Relaxed crystal structures

ZnAuInSe3 (Cm), relaxed in r2SCAN+rVV10:
{"group": "Cm", "cell": {"a": 13.715, "b": 4.169, "c": 5.932, "beta": 115.04}, "sites": [["Au", "2a", 0, 0, 0], ["Zn", "2a", 0.3637, 0, 0.3395], ["In", "2a", 0.6966, 0, 0.6796], ["Se", "2a", 0.1975, 0, 0.9486], ["Se", "2a", 0.5241, 0, 0.2687], ["Se", "2a", 0.8587, 0, 0.559]]}

TlAgHgSe3 (Cm), relaxed in r2SCAN+rVV10:
{"group": "Cm", "cell": {"a": 14.399, "b": 4.336, "c": 6.127, "beta": 115.31}, "sites": [["Tl", "2a", 0, 0, 0], ["Ag", "2a", 0.3367, 0, 0.3548], ["Hg", "2a", 0.6745, 0, 0.687], ["Se", "2a", 0.173, 0, 0.9394], ["Se", "2a", 0.501, 0, 0.2695], ["Se", "2a", 0.8343, 0, 0.5866]]}

AgCdGaSe3 (Cm), relaxed in r2SCAN+rVV10:
{"group": "Cm", "cell": {"a": 13.881, "b": 4.083, "c": 6.094, "beta": 116.22}, "sites": [["Ag", "2a", 0, 0, 0], ["Cd", "2a", 0.3243, 0, 0.3274], ["Ga", "2a", 0.6566, 0, 0.6413], ["Se", "2a", 0.1598, 0, 0.8797], ["Se", "2a", 0.4996, 0, 0.2686], ["Se", "2a", 0.8184, 0, 0.5925]]}
